Relaxed structures: amorphous SiO2/HfO2 with an oxide layer of 50% In and 50% Mg

Each slab has the added oxide between SiO2 below and HfO2 above. Learned potentials melted, quenched and relaxed it. DFT then relaxed only its middle, for up to 12 steps.

A slab (Hf24In4Mg4O106Si24), relaxed in r2SCAN:
162
Lattice="10.5 0 0 0 10.5 0 0 0 29" pbc="T T F"
O 3.771 7.743 5.468
O 9.585 5.311 5.571
O 9.933 0.17 5.746
O 9.465 2.635 5.694
O 1.26 6.575 5.745
O 5.697 9.625 5.748
O 1.648 9.165 5.845
O 7.476 1.032 6.108
O 9.752 8.157 6.124
O 6.062 6.858 6.239
Si 2.315 7.725 6.164
Si 10.224 6.617 6.309
Si 5.131 8.196 6.255
O 4.958 1.707 6.445
Si 9.016 1.282 6.462
Si 9.757 3.975 6.499
Si 0.182 9.459 6.461
Si 6.038 0.501 6.571
O 5.662 4.224 6.813
O 0.708 3.971 7.216
Si 4.71 3.021 7.383
O 3.136 3.356 7.411
Si 5.891 5.716 7.413
O 8.655 4.036 7.688
O 2.402 7.455 7.774
O 4.741 8.423 7.825
O 9.818 6.382 7.881
O 0.458 9.829 8.037
O 6.136 0.165 8.131
O 9.345 1.273 8.082
Si 1.774 3.389 8.281
O 4.539 5.926 8.304
O 7.151 5.95 8.402
Si 8.667 5.42 8.522
Si 3.788 7.325 8.581
O 1.317 1.88 8.712
Si 0.189 0.711 8.871
O 5.104 2.772 8.927
Si 5.446 1.16 9.312
O 1.996 4.186 9.654
O 4.022 0.558 9.797
O 9.188 5.457 10.073
O 3.511 7.349 10.135
O 10.156 0.526 10.406
O 6.441 1.16 10.575
O 0.047 7.77 11.076
Si 1.602 4.037 11.212
Si 3.581 0.109 11.308
Si 10.029 6.199 11.254
O 2.058 10.076 11.328
O 8.505 2.448 11.412
O 0.559 2.824 11.412
In 2.322 8.02 11.538
Si 9.923 1.718 11.559
O 0.957 5.475 11.564
O 4.508 9.372 11.781
Si 7.016 1.94 11.879
O 2.822 3.756 12.219
In 9.706 9.317 12.19
O 3.883 1.352 12.336
O 6.209 3.173 12.457
O 9.166 6.066 12.587
O 7.853 8.289 12.581
O 9.884 0.797 12.888
O 7.194 0.772 13.023
In 6.125 9.482 12.956
Si 3.252 2.542 13.219
O 6.642 5.887 13.297
Si 7.964 6.802 13.398
O 2.335 7.831 13.541
O 1.927 1.917 13.958
O 10.412 8.926 14.078
Hf 6.091 4.218 14.193
O 4.234 3.166 14.361
Mg 8.654 1.057 14.567
Si 1.391 8.51 14.614
O 5.538 8.562 14.616
O 8.395 6.942 14.924
O 7.647 3.144 15.034
O 1.964 9.966 15.237
Si 1.473 1.064 15.258
O 9.986 4.212 15.531
O 7.948 9.986 15.471
O 10.426 1.187 15.742
O 0.947 7.417 15.774
In 9.305 8.456 15.947
O 5.679 5.091 15.964
O 2.622 5.082 16.066
Si 8.625 3.711 16.229
Mg 3.569 3.35 16.269
Hf 6.264 9.191 16.253
O 2.29 1.691 16.535
Hf 0.801 5.407 16.455
O 5.072 0.251 16.571
Mg 3.297 6.745 17.067
O 8.103 4.848 17.271
O 5.112 7.806 17.315
Mg 3.03 10.471 17.319
O 8.756 2.506 17.374
O 7.644 7.703 17.379
Hf 6.335 6.051 17.579
O 4.77 2.8 17.728
O 2.737 8.581 17.717
O 0.803 3.696 17.829
O 9.865 9.116 17.817
Hf 0.211 1.731 17.914
O 1.208 6.311 18.239
Hf 5.689 1.048 18.341
O 4.36 5.7 18.402
O 7.174 10.23 18.403
O 1.298 0.179 18.619
Hf 1.062 8.649 18.993
Hf 8.164 8.631 19.134
O 4.272 10.416 19.063
Hf 8.272 3.699 19.238
Hf 4.432 8.427 19.224
Hf 4.722 3.983 19.346
O 6.61 4.922 19.272
Hf 1.125 4.728 19.552
O 9.796 2.166 19.68
O 6.389 2.391 19.749
O 2.792 3.514 19.668
O 9.692 4.9 19.732
O 6.348 7.732 19.727
O 2.763 7.625 19.917
O 9.867 7.774 19.86
O 1.091 3.624 21.419
O 4.597 3.623 21.413
O 8.095 3.624 21.416
O 1.096 8.874 21.429
O 4.598 8.875 21.429
O 8.099 8.878 21.43
O 1.095 1.097 21.616
O 4.596 1.095 21.616
O 8.096 1.096 21.623
O 1.097 6.349 21.617
O 4.597 6.349 21.612
O 8.096 6.351 21.618
Hf 2.846 2.213 21.899
Hf 6.345 2.211 21.901
Hf 9.845 2.214 21.905
Hf 2.847 7.466 21.91
Hf 6.346 7.466 21.909
Hf 9.847 7.467 21.911
Hf 1.095 4.877 23.003
Hf 4.596 4.876 22.998
Hf 8.094 4.875 23.001
Hf 1.096 10.131 23.012
Hf 4.595 10.13 23.013
Hf 8.096 10.128 23.016
O 2.845 0.78 23.434
O 6.342 0.777 23.437
O 9.847 0.779 23.438
O 2.847 3.584 23.368
O 6.344 3.582 23.37
O 9.842 3.584 23.376
O 2.847 6.024 23.431
O 6.343 6.023 23.43
O 9.845 6.024 23.431
O 2.846 8.836 23.383
O 6.347 8.834 23.385
O 9.849 8.836 23.386

A slab (Hf24In4Mg4O106Si24), relaxed in r2SCAN:
162
Lattice="10.5 0 0 0 10.5 0 0 0 29" pbc="T T F"
O 0.125 0.099 5.414
O 0.422 7.996 5.471
O 2.744 9.601 5.621
O 8.546 9.056 5.718
O 8.246 1.367 5.838
Si 1.164 9.407 5.88
O 7.656 3.997 6.023
O 8.871 6.288 5.981
Si 9.131 0.048 6.121
Si 9.46 7.758 6.201
O 4.395 0.877 6.571
O 6.388 6.367 6.558
O 4.925 8.612 6.636
Si 7.792 2.586 6.828
Si 7.702 5.45 6.757
Si 3.871 9.848 6.806
O 3.899 6.18 7.278
Si 5.206 7.167 7.319
O 3.931 3.467 7.382
O 6.352 2.299 7.482
O 1.158 9.436 7.491
Si 4.771 2.083 7.614
O 9.624 7.905 7.837
O 9.299 10.493 7.75
O 8.867 2.793 8.039
Si 3.706 4.853 8.214
Si 10.282 9.322 8.298
O 7.91 5.144 8.363
O 3.472 9.816 8.393
O 2.251 5.004 8.913
O 5.641 7.363 8.884
O 4.45 1.598 9.127
Si 8.786 3.986 9.15
O 4.95 4.865 9.288
O 10.164 4.764 9.535
Si 3.532 0.365 9.666
O 0.017 9.308 9.848
Si 5.53 6.208 10.005
O 2.162 1.111 10.14
Si 1.169 4.813 10.078
O 7.987 3.374 10.398
O 6.997 6.135 10.674
O 1.396 3.498 10.925
O 1.462 6.143 11.037
O 4.317 6.469 11.098
Mg 0.342 8.065 11.142
O 4.02 10.174 11.08
Si 1.71 2.009 11.411
O 2.411 8.268 11.708
Si 2.863 6.699 11.805
Si 7.644 3.45 11.991
O 0.402 1.306 12.052
Si 7.772 6.215 12.108
O 9.06 7.265 12.219
O 8.483 4.807 12.437
Si 3.363 9.472 12.413
O 6.118 3.745 12.506
O 2.786 2.227 12.594
O 8.056 2.096 12.758
O 10.259 9.28 12.767
O 6.544 6.624 13.041
Si 0.547 0.161 13.173
O 2.142 10.256 13.21
Mg 4.99 5.239 13.264
O 3.061 6.231 13.295
O 4.385 8.873 13.478
Si 9.56 8.043 13.627
O 4.659 1.149 14.063
In 6.574 2.06 14.14
Si 3.43 2.271 14.079
O 3.94 3.796 14.248
O 10.377 0.634 14.543
O 0.245 7.37 14.489
In 6.079 7.878 14.56
O 8.351 8.253 14.655
Mg 2.243 7.213 14.929
O 5.296 6.012 15.224
O 2.638 1.846 15.446
O 9.727 3.134 15.363
Si 9.561 1.501 15.648
O 7.949 1.31 15.671
In 4.048 10.443 15.774
O 5.823 2.899 15.863
O 5.924 9.322 15.927
O 2.545 9.01 15.975
Hf 4.332 4.572 16.082
O 2.61 5.716 16.144
Mg 9.556 7.36 16.174
O 8.718 5.6 16.303
Si 9.452 4.202 16.543
O 10.32 1.161 17.06
O 0.364 4.28 17.401
O 5.367 0.607 17.46
Hf 6.736 2.211 17.528
In 1.69 2.251 17.49
O 0.58 7.435 17.565
O 8.445 3.598 17.732
O 5.747 4.418 17.701
O 3.131 3.898 17.817
O 5.887 7.418 17.819
O 8.38 7.816 17.752
Hf 6.797 9.345 17.807
O 2.802 0.494 17.862
Hf 1.991 9.081 17.961
O 7.903 0.542 18.105
Hf 1.9 5.769 18.089
O 3.131 7.44 18.097
Hf 7.095 5.898 18.152
O 0.329 9.492 19.07
Hf 4.312 0.636 19.335
Hf 9.522 0.634 19.316
O 0.464 2.297 19.277
O 5.702 2.315 19.272
Hf 9.74 7.665 19.322
Hf 4.51 4.01 19.435
Hf 4.6 7.517 19.447
O 5.606 9.382 19.403
Hf 9.818 3.925 19.457
O 0.403 5.766 19.527
O 5.741 5.798 19.739
O 8.408 5.823 19.678
O 3.164 5.672 19.802
O 3.12 9.314 19.798
O 3.258 2.317 19.9
O 8.502 2.359 19.94
O 8.468 9.266 19.895
O 4.336 0.55 21.493
O 9.589 0.551 21.505
O 4.337 4.057 21.498
O 9.588 4.053 21.506
O 4.336 7.55 21.495
O 9.589 7.548 21.505
O 1.81 0.55 21.691
O 7.061 0.551 21.695
O 1.807 4.053 21.686
O 7.062 4.052 21.695
O 1.806 7.547 21.691
O 7.06 7.551 21.698
Hf 2.926 2.303 21.973
Hf 8.179 2.301 21.986
Hf 2.927 5.801 21.978
Hf 8.178 5.803 21.989
Hf 2.924 9.299 21.975
Hf 8.176 9.301 21.987
Hf 0.344 0.549 23.086
Hf 5.587 0.55 23.08
Hf 0.344 4.05 23.087
Hf 5.59 4.051 23.083
Hf 0.342 7.548 23.089
Hf 5.586 7.551 23.084
O 4.294 2.302 23.447
O 4.293 9.302 23.448
O 1.491 2.303 23.502
O 6.735 2.301 23.507
O 9.548 2.301 23.46
O 1.491 5.796 23.509
O 4.292 5.81 23.456
O 6.734 5.799 23.511
O 9.546 5.807 23.466
O 1.492 9.298 23.508
O 6.735 9.301 23.511
O 9.549 9.302 23.459

A slab (Hf24In4Mg4O106Si24), relaxed in r2SCAN:
162
Lattice="10.5 0 0 0 10.5 0 0 0 29" pbc="T T F"
O 7.008 1.477 5.495
O 7.602 4.289 5.528
O 7.91 9.407 5.58
O 3.692 1.853 5.695
O 3.615 4.779 5.795
O 8.846 6.849 5.753
O 2.352 7.379 5.871
O 5.194 10.15 5.899
O 0.074 8.82 6.103
Si 6.789 10.482 6.139
O 2.514 9.981 6.197
Si 7.038 2.917 6.265
Si 9.007 8.393 6.306
Si 3.836 0.393 6.449
Si 3.943 3.288 6.45
Si 7.943 5.652 6.4
Si 2.973 6.073 6.618
Si 1.629 8.667 6.591
O 6.534 6.389 6.712
O 5.534 3.272 6.805
O 8.116 2.613 7.431
O 1.665 5.462 7.369
O 4.109 6.675 7.624
O 2.869 3.189 7.679
O 8.678 5.124 7.764
O 6.96 10.434 7.76
O 8.649 8.45 7.904
O 0.127 3.354 7.983
Si 5.672 6.67 8.044
O 3.984 0.674 8.054
Si 1.584 4.051 8.147
O 1.655 8.47 8.217
Si 9.042 3.619 8.278
O 6.181 8.06 8.739
Si 7.398 9.168 8.68
O 5.913 5.393 9.012
O 1.825 0.464 9.411
Si 3.486 0.481 9.567
Si 1.802 9.328 9.575
O 1.633 4.274 9.745
O 8.792 3.271 9.798
O 7.942 9.806 10.028
O 3.392 9.31 10.094
Si 5.516 5.01 10.6
O 0.711 8.877 10.641
O 4.328 1.131 10.716
O 4.021 4.382 10.669
O 6.474 3.75 11.002
Si 7.957 3.14 11.149
Si 2.484 4.151 11.093
Si 7.941 10.408 11.527
O 7.962 1.547 11.594
O 5.488 6.237 11.681
O 2.165 2.846 11.941
Mg 4.75 10.181 11.902
O 2.104 5.545 11.961
O 8.759 4.17 12.098
Si 0.148 8.885 12.149
O 9.251 9.701 12.221
O 6.629 9.764 12.207
O 0.117 7.317 12.537
Mg 3.841 6.597 12.752
Si 1.078 6.141 13.137
Mg 6.748 7.936 13.063
O 1.177 9.577 13.185
Si 8.871 4.949 13.496
O 4.677 8.258 13.478
In 2.526 1.801 13.621
O 4.01 0.242 13.665
O 8.03 6.341 13.671
O 10.487 5.143 13.779
O 2.248 6.629 14.124
O 8.368 3.885 14.573
Si 4.202 9.392 14.588
O 7.569 8.78 14.741
O 2.748 3.442 14.776
Si 1.265 9.762 14.828
O 1.342 0.852 15.013
O 2.721 9.024 15.239
In 7.7 7.021 15.743
O 0.21 8.916 15.688
O 5.983 1.875 15.929
O 5.178 9.415 15.856
In 7.311 10.499 15.855
Mg 2.519 7.063 16.009
Hf 7.34 3.345 16.098
O 6.503 5.326 16.059
Si 2.634 3.872 16.277
O 8.582 1.688 16.351
O 3.421 5.274 16.509
O 1.097 3.935 17.007
O 3.381 2.936 17.407
O 9.031 6.944 17.468
O 1.117 6.976 17.495
O 8.62 9.793 17.495
In 10.226 1.945 17.619
O 8.806 3.92 17.619
O 3.804 7.398 17.599
O 6.375 7.408 17.553
Hf 5.237 5.654 17.686
Hf 10.403 8.843 17.727
O 3.719 0.144 17.847
O 6.299 0.116 17.778
O 0.771 0.161 17.761
O 5.998 3.664 17.837
Hf 5.099 1.769 17.922
Hf 10.361 5.383 18.015
Hf 5.061 9.001 18.048
Hf 7.79 0.095 19.212
Hf 2.28 0.213 19.199
O 1.29 2.09 19.232
Hf 2.516 7.121 19.189
Hf 7.758 7.26 19.21
Hf 2.552 3.597 19.252
Hf 7.585 3.662 19.293
O 6.642 5.536 19.294
O 1.39 8.819 19.253
O 6.578 1.871 19.417
O 1.348 5.295 19.391
O 9.079 1.835 19.516
O 3.927 5.36 19.465
O 6.581 8.898 19.559
O 3.875 1.974 19.695
O 9.183 5.428 19.675
O 3.875 8.804 19.71
O 9.22 8.791 19.659
O 2.765 0.135 21.314
O 8.014 0.118 21.313
O 2.765 3.629 21.307
O 8.015 3.619 21.308
O 2.764 7.137 21.31
O 8.015 7.121 21.311
O 0.044 0.128 21.509
O 5.294 0.126 21.506
O 0.044 3.626 21.509
O 5.294 3.626 21.503
O 0.042 7.131 21.51
O 5.294 7.129 21.505
Hf 4.179 1.877 21.792
Hf 9.43 1.875 21.795
Hf 4.182 5.378 21.789
Hf 9.432 5.375 21.794
Hf 4.178 8.878 21.796
Hf 9.428 8.878 21.798
Hf 1.515 0.131 22.9
Hf 6.763 0.121 22.898
Hf 1.52 3.628 22.895
Hf 6.767 3.621 22.893
Hf 1.517 7.131 22.897
Hf 6.765 7.121 22.896
O 0.369 1.88 23.325
O 2.812 1.884 23.269
O 5.618 1.874 23.32
O 8.059 1.869 23.266
O 0.374 5.38 23.32
O 2.815 5.381 23.261
O 5.621 5.375 23.317
O 8.064 5.365 23.266
O 0.367 8.883 23.326
O 2.81 8.882 23.271
O 5.617 8.874 23.324
O 8.059 8.866 23.272

A slab (Hf24In4Mg4O106Si24), relaxed in r2SCAN:
162
Lattice="10.5 0 0 0 10.5 0 0 0 29" pbc="T T F"
O 0.666 5.363 5.4
O 9.705 2.914 5.481
O 4.953 0.424 5.84
O 2.442 7.147 5.769
O 10.183 0.298 5.909
O 7.594 1.298 5.92
O 0.193 8.203 6.006
O 2.316 9.972 6.006
Si 10.303 4.247 6.215
O 4.221 5.457 6.248
Si 0.956 6.766 6.223
Si 9.18 1.547 6.258
O 5.508 2.968 6.375
Si 6.073 1.426 6.522
O 6.653 5.391 6.513
O 4.506 8.368 6.468
Si 0.749 9.684 6.472
Si 3.874 9.891 6.543
O 9.153 5.271 6.674
Si 3.725 6.947 6.705
Si 5.353 4.503 6.892
O 0.578 3.699 7.536
Si 7.882 5.614 7.518
O 0.909 6.389 7.822
O 9.308 1.839 7.857
O 6.154 0.969 8.088
O 0.769 9.697 8.105
O 3.804 10.355 8.107
O 7.91 7.113 8.169
O 3.369 6.848 8.302
O 5.13 4.514 8.513
Si 10.492 2.656 8.632
O 7.689 4.542 8.74
O 1.204 1.643 9.01
Si 2.011 6.292 9.008
Si 4.909 0.551 9.057
Si 0.94 0.086 9.441
Si 6.32 4.609 9.612
O 4.282 1.909 9.747
Si 7.604 7.153 9.764
O 1.98 4.93 9.922
O 9.762 3.226 9.952
O 6.998 8.575 10.096
O 1.816 7.424 10.229
O 2.3 10.084 10.196
O 6.434 6.097 10.268
O 10.153 10.417 10.316
O 5.483 10.438 10.41
O 4.265 8.226 10.54
O 8.948 6.842 10.595
O 6.156 3.486 10.745
Si 2.715 8.668 10.818
Si 5.663 8.944 10.933
Si 4.793 2.643 11.088
Si 2.159 4.255 11.427
O 3.676 3.709 11.546
Si 9.979 3.221 11.562
O 1.103 3.047 11.683
Mg 9.388 0.227 11.914
O 9.571 4.719 12.042
Si 9.142 6.255 12.083
O 5.12 1.747 12.401
O 9.19 2.082 12.399
O 2.524 8.826 12.421
O 5.984 8.785 12.481
O 1.996 5.191 12.731
O 10.332 7.158 12.784
O 7.825 6.409 13.027
Mg 2.058 7.064 13.049
O 9.781 9.765 13.463
O 4.023 6.561 13.563
Hf 5.885 7.174 13.673
Si 5.183 1.594 14.011
Si 10.152 8.325 13.966
Mg 2.569 9.795 14.156
Mg 8.541 1.936 14.376
In 3.356 4.762 14.471
O 4.241 0.382 14.617
O 6.658 1.321 14.599
O 1.21 8.2 14.637
O 4.379 2.884 14.709
O 9.12 3.758 14.79
In 8.317 5.638 15.084
O 6.258 5.713 15.117
O 9.217 7.732 15.149
O 5.883 8.252 15.281
O 1.851 3.569 15.446
O 1.852 0.457 15.566
O 9.874 1.395 15.805
Hf 3.171 2.017 16.245
Hf 10.446 3.469 16.305
O 3.74 5.79 16.296
In 5.798 10.204 16.297
O 10.012 5.605 16.387
Si 0.555 0.572 16.565
In 0.374 7.577 16.573
Hf 5.505 6.784 16.822
O 4.546 1.122 17.349
O 7.571 10.079 17.299
O 4.837 8.655 17.445
O 0.409 9.674 17.383
O 1.134 1.841 17.48
O 8.648 3.66 17.545
O 7.297 6.27 17.596
O 3.67 3.456 17.675
O 0.901 4.348 18.011
O 1.889 7.228 18.034
Hf 2.809 5.365 18.11
Hf 9.03 5.581 18.261
O 9.923 7.301 18.55
O 4.48 6.458 18.744
Hf 7.804 10.377 19.155
O 6.45 1.466 19.251
O 9.143 1.5 19.275
Hf 4.602 2.452 19.258
Hf 0.729 8.614 19.338
Hf 1.192 2.813 19.427
Hf 7.861 2.974 19.357
Hf 4.375 8.39 19.355
O 2.74 1.713 19.652
O 5.996 3.929 19.738
O 2.612 9.277 19.791
O 6.052 9.382 19.842
O 2.55 4.332 19.887
O 9.367 4.399 19.89
O 9.582 9.54 19.881
O 0.816 2.956 21.499
O 4.319 2.954 21.494
O 7.818 2.958 21.493
O 0.825 8.207 21.481
O 4.319 8.205 21.491
O 7.818 8.207 21.484
O 0.822 0.237 21.677
O 4.324 0.233 21.69
O 7.82 0.235 21.685
O 0.824 5.482 21.683
O 4.322 5.481 21.684
O 7.822 5.485 21.682
Hf 2.572 4.366 21.977
Hf 6.072 4.368 21.973
Hf 9.571 4.37 21.978
Hf 2.571 9.619 21.969
Hf 6.072 9.62 21.975
Hf 9.572 9.622 21.963
Hf 0.821 1.701 23.079
Hf 4.322 1.705 23.079
Hf 7.822 1.706 23.077
Hf 0.825 6.959 23.067
Hf 4.323 6.952 23.074
Hf 7.823 6.957 23.07
O 6.069 2.999 23.448
O 6.075 8.248 23.447
O 2.566 8.251 23.444
O 9.573 8.253 23.434
O 2.568 0.556 23.498
O 6.074 0.556 23.506
O 9.574 0.558 23.495
O 2.571 2.998 23.453
O 9.565 3.002 23.455
O 2.574 5.808 23.499
O 6.073 5.806 23.498
O 9.574 5.813 23.497

A slab (Hf24In4Mg4O106Si24), relaxed in r2SCAN:
162
Lattice="10.5 0 0 0 10.5 0 0 0 29" pbc="T T F"
O 9.567 7.525 5.319
O 6.724 8.22 5.297
O 1.742 6.793 5.774
O 4.538 7.1 5.818
Si 8.147 7.855 6.087
Si 5.357 8.448 6.236
Si 0.199 6.823 6.297
O 7.968 3.675 6.467
O 10.166 5.298 6.546
Si 3.17 6.574 6.547
O 4.016 9.436 6.578
O 5.403 3.307 6.747
O 6.979 1.038 6.759
O 3.407 5.007 6.798
O 7.877 6.436 6.931
O 8.493 9.266 6.869
Si 6.842 2.643 7.095
Si 8.683 5.002 7.153
O 6.141 8.973 7.593
Si 7.304 10.127 7.58
Si 4.506 4.257 7.714
O 0.11 7.643 7.699
O 3.148 7.397 7.951
Si 3.329 9.028 8.026
O 1.824 9.548 8.276
O 5.345 5.358 8.627
O 6.963 2.756 8.705
O 3.683 3.305 8.725
O 8.854 4.557 8.726
Si 0.592 8.653 8.863
O 7.638 0.006 9.107
O 4.172 9.455 9.342
O 10.077 9.801 9.346
O 9.391 1.949 9.352
Si 8.307 3.226 9.459
Si 8.984 0.364 9.838
O 5.583 7.604 9.911
Si 5.844 6.062 10.018
O 1.449 3.067 10.062
O 1.336 7.909 10.065
Si 2.991 2.807 10.163
O 7.435 5.932 10.408
Si 4.925 8.877 10.619
O 3.483 1.369 10.807
O 8.131 3.416 11.027
Mg 0.126 2.301 11.103
O 6.209 9.688 11.095
O 10.02 6.614 11.169
O 4.942 5.608 11.251
O 8.576 0.342 11.405
Si 1.064 7.13 11.443
O 3.51 3.671 11.6
O 2.216 5.995 11.649
Si 8.461 6.399 11.589
O 3.87 8.793 11.836
Si 7.056 0.114 12.059
Si 3.609 5.264 12.097
In 2.414 10.164 12.065
O 0.782 0.812 12.158
O 6.331 1.506 12.192
O 7.819 7.693 12.291
Si 8.466 3.702 12.606
O 1.107 8.234 12.624
In 4.465 2.052 12.688
O 9.806 2.879 12.845
O 8.62 5.296 12.757
O 7.2 9.838 13.516
O 7.22 3.413 13.557
O 4.018 5.392 13.624
O 2.992 1.078 13.788
Si 7.427 8.182 13.803
In 1.026 2.06 13.863
O 1.728 3.959 14.002
Mg 0.195 7.831 14.233
O 6.333 7.247 14.501
O 8.86 8.371 14.578
O 5.249 2.171 14.79
Si 6.766 2.72 14.933
O 0.962 6.341 15.244
Si 1.585 4.822 15.344
In 5.101 5.763 15.28
O 7.862 1.619 15.387
O 0.401 0.946 15.546
Hf 8.707 10.298 15.614
Mg 3.825 1.219 15.755
O 6.611 4.075 15.903
O 0.267 9.054 15.928
O 2.857 9.976 15.998
O 3.09 4.851 16.117
O 7.073 9.409 16.119
O 0.451 4.026 16.259
Si 1.282 10.285 16.285
Mg 0.569 7.398 16.858
O 2.931 2.206 17.392
O 5.215 5.652 17.534
O 2.319 7.629 17.592
O 8.677 0.061 17.683
O 5.018 0.333 17.726
O 8.688 5.635 17.692
O 5.121 8.286 17.806
Hf 6.958 4.423 17.881
O 1.462 10.405 17.911
Hf 3.488 4.071 18.012
Hf 6.688 9.633 17.979
Hf 10.224 4.213 18.058
Hf 3.393 9.273 18.053
O 1.638 4.978 18.331
O 8.331 3.046 18.353
O 5.458 3.193 18.431
O 10.476 7.592 18.756
O 0.141 2.501 18.958
O 7.186 8.053 19.211
Hf 8.91 1.27 19.267
Hf 1.753 1.406 19.285
Hf 1.849 6.715 19.346
Hf 5.196 6.865 19.287
Hf 4.921 1.556 19.372
Hf 8.774 6.791 19.378
O 6.899 0.518 19.676
O 3.651 5.458 19.715
O 6.892 5.477 19.724
O 3.474 7.986 19.738
O 3.408 0.108 19.753
O 3.269 2.737 19.767
O 10.471 0.222 19.926
O 10.224 5.309 19.877
O 1.682 1.351 21.461
O 5.193 1.352 21.458
O 8.687 1.358 21.458
O 1.69 6.6 21.453
O 5.185 6.603 21.456
O 8.686 6.605 21.453
O 1.688 4.071 21.649
O 5.186 4.073 21.646
O 8.685 9.328 21.649
O 8.687 4.078 21.653
O 1.685 9.323 21.65
O 5.186 9.325 21.655
Hf 3.437 5.189 21.936
Hf 6.936 5.192 21.936
Hf 10.438 5.19 21.936
Hf 3.436 10.437 21.941
Hf 6.936 10.443 21.943
Hf 10.435 10.443 21.942
Hf 1.686 2.604 23.044
Hf 5.187 2.606 23.04
Hf 8.686 2.605 23.045
Hf 1.685 7.851 23.039
Hf 5.185 7.852 23.042
Hf 8.685 7.855 23.038
O 3.438 1.309 23.41
O 6.94 1.311 23.418
O 10.434 1.31 23.419
O 3.436 6.556 23.411
O 6.935 6.56 23.41
O 10.438 6.559 23.407
O 3.437 3.751 23.466
O 6.934 3.754 23.465
O 10.437 3.753 23.468
O 3.433 8.999 23.469
O 6.936 9.001 23.468
O 10.434 9 23.466

A slab (Hf24In4Mg4O106Si24), relaxed in r2SCAN:
162
Lattice="10.5 0 0 0 10.5 0 0 0 28" pbc="T T F"
O 8.241 4.316 5.007
O 5.349 4.508 5.14
O 0.232 5.026 5.127
O 10.277 2.437 5.529
O 2.716 5.594 5.54
O 0.695 7.567 5.597
Si 9.689 3.949 5.713
Si 6.854 4.629 5.822
O 0.072 10.287 5.775
Si 1.188 6.043 5.944
O 8.18 1.117 5.969
O 2.595 9.152 5.956
Si 3.985 4.705 6.066
O 5.634 1.477 6.189
Si 9.772 1.103 6.327
O 3.477 3.138 6.304
O 6.851 6.189 6.332
Si 0.996 9.025 6.264
O 5.046 8.304 6.768
Si 7.044 1.832 6.884
Si 4.295 1.884 7.001
O 6.988 3.467 6.973
Si 3.743 9.258 7.105
O 3.729 0.395 7.319
O 9.613 4.097 7.34
O 4.532 5.652 7.316
Si 5.669 6.847 7.271
O 0.929 5.877 7.555
O 0.747 9.041 7.874
O 9.845 1.242 7.979
O 7.288 1.22 8.38
O 4.702 2.615 8.386
Si 10.188 5.199 8.378
O 3.22 8.6 8.498
O 8.946 6.193 8.663
O 6.398 7.083 8.696
Si 1.744 8.838 9.112
Si 8.679 1.389 9.21
Si 7.76 6.811 9.572
Si 4.455 3.191 9.841
O 0.382 4.573 9.754
O 8.489 2.781 10.021
O 2.842 3.37 9.988
O 1.782 10.158 9.992
O 5.129 4.633 10.093
O 1.246 7.656 10.085
O 8.416 0.183 10.293
O 8.332 8.121 10.314
Si 1.76 4.359 10.627
O 7.389 5.715 10.705
O 0.242 1.519 10.838
O 5.21 2.121 10.822
O 2.438 5.728 11.143
Si 0.86 0.158 11.228
Si 5.867 5.487 11.287
Si 8.625 9.412 11.256
Mg 7.029 2.901 11.447
Mg 9.845 3.039 11.428
Si 1.645 7.088 11.537
O 5.204 6.91 11.602
O 10.219 9.55 11.71
O 1.186 3.657 11.992
O 2.072 0.182 12.392
O 0.345 6.811 12.431
In 4.528 1.135 12.473
O 6.066 4.475 12.514
O 2.537 8.066 12.477
O 7.618 9.306 12.568
O 8.52 2.792 12.76
O 3.601 2.867 13.045
In 5.683 8.011 13.195
O 4.306 9.737 13.227
Si 2.667 9.452 13.284
O 6.255 1.792 13.412
Si 2.071 3.327 13.357
Si 0.006 6.808 14.02
Si 7.745 2.24 14.054
Mg 5.297 3.526 14.077
O 2.163 4.74 14.078
O 1.334 2.167 14.178
O 9.658 5.476 14.178
O 9.832 8.217 14.586
O 7.034 7.494 14.733
In 8.138 9.509 14.74
O 8.494 1.036 14.811
O 4.368 7.247 14.758
O 1.98 9.679 14.757
O 7.212 3.524 14.955
O 1.309 6.999 15.043
In 7.873 5.492 15.098
Hf 3.057 5.823 15.456
O 4.417 4.312 15.614
Hf 2.119 1.236 15.736
O 4.008 1.385 15.775
O 6.366 9.698 15.917
Hf 0.711 8.656 16.232
Hf 5.626 7.784 16.43
O 9.212 5.683 16.833
O 6.602 5.86 16.76
O 9.435 9.593 16.806
O 1.053 2.425 16.918
O 4.188 9.2 17.035
Hf 5.265 0.52 17.146
O 1.766 5.164 17.137
O 8.978 2.677 17.224
O 4.151 6.36 17.16
O 1.465 10.356 17.186
Hf 10.452 4.152 17.326
Mg 10.154 1.045 17.353
O 5.933 2.472 17.42
Hf 5.33 4.384 17.459
O 1.637 7.828 17.801
O 6.954 7.924 18.09
O 6.884 0.409 18.417
Hf 8.075 6.106 18.482
Hf 7.651 2.357 18.623
Hf 2.801 6.144 18.632
Hf 2.907 9.44 18.565
Hf 8.288 9.424 18.582
O 4.076 0.554 18.846
O 7.001 4.347 18.766
O 4.046 4.519 18.981
O 9.312 0.746 19.068
O 9.721 4.512 19.075
O 9.313 7.715 19.076
O 3.88 7.79 19.179
O 2.878 2.539 20.701
O 8.127 2.533 20.701
O 2.877 6.034 20.701
O 8.126 6.037 20.701
O 2.876 9.533 20.7
O 8.126 9.535 20.702
O 0.157 2.534 20.897
O 5.405 2.534 20.899
O 0.155 6.03 20.898
O 5.405 6.036 20.896
O 0.153 9.533 20.897
O 5.406 9.535 20.898
Hf 4.294 0.784 21.182
Hf 9.542 0.784 21.183
Hf 4.292 4.285 21.184
Hf 9.542 4.282 21.184
Hf 4.292 7.785 21.183
Hf 9.541 7.781 21.183
Hf 1.629 2.533 22.287
Hf 6.879 2.534 22.288
Hf 1.629 6.031 22.287
Hf 6.878 6.035 22.286
Hf 1.628 9.532 22.284
Hf 6.88 9.534 22.288
O 0.484 0.784 22.71
O 2.926 0.786 22.652
O 5.734 0.784 22.713
O 8.176 0.787 22.659
O 0.482 4.282 22.714
O 2.925 4.287 22.659
O 5.732 4.286 22.711
O 8.173 4.285 22.656
O 0.485 7.782 22.707
O 2.926 7.784 22.658
O 5.734 7.787 22.71
O 8.177 7.784 22.659
